Relaxed crystal structures

VIrAs (Pnma), relaxed in r2SCAN:
{"group": "Pnma", "cell": {"a": 6.299, "b": 3.93, "c": 7.241}, "sites": [["V", "4c", 0.0289, 0.25, 0.1794], ["Ir", "4c", 0.1468, 0.25, 0.5632], ["As", "4c", 0.2538, 0.25, 0.8797]]}

ZrVAs (Pnma), relaxed in PBE:
{"group": "Pnma", "cell": {"a": 6.803, "b": 3.61, "c": 8.129}, "sites": [["Zr", "4c", 0.0445, 0.25, 0.1687], ["V", "4c", 0.1249, 0.25, 0.5567], ["As", "4c", 0.2563, 0.25, 0.8619]]}

TiPdAs (Pnma), relaxed in PBE:
{"group": "Pnma", "cell": {"a": 6.418, "b": 3.881, "c": 7.635}, "sites": [["Ti", "4c", 0.037, 0.25, 0.1769], ["Pd", "4c", 0.1479, 0.25, 0.5587], ["As", "4c", 0.2438, 0.25, 0.8719]]}

VRuAs (Pnma), relaxed in PBE:
{"group": "Pnma", "cell": {"a": 6.121, "b": 3.976, "c": 7.204}, "sites": [["V", "4c", 0.0253, 0.25, 0.1832], ["Ru", "4c", 0.1515, 0.25, 0.5574], ["As", "4c", 0.2554, 0.25, 0.8793]]}

VPdAs (Pnma), relaxed in r2SCAN:
{"group": "Pnma", "cell": {"a": 6.327, "b": 3.867, "c": 7.583}, "sites": [["V", "4c", 0.0324, 0.25, 0.1693], ["Pd", "4c", 0.1438, 0.25, 0.5687], ["As", "4c", 0.2449, 0.25, 0.8765]]}

TiFeAs (Pnma), relaxed in PBE:
{"group": "Pnma", "cell": {"a": 6.163, "b": 3.78, "c": 7.024}, "sites": [["Ti", "4c", 0.0219, 0.25, 0.1876], ["Fe", "4c", 0.1462, 0.25, 0.5597], ["As", "4c", 0.2677, 0.25, 0.8796]]}
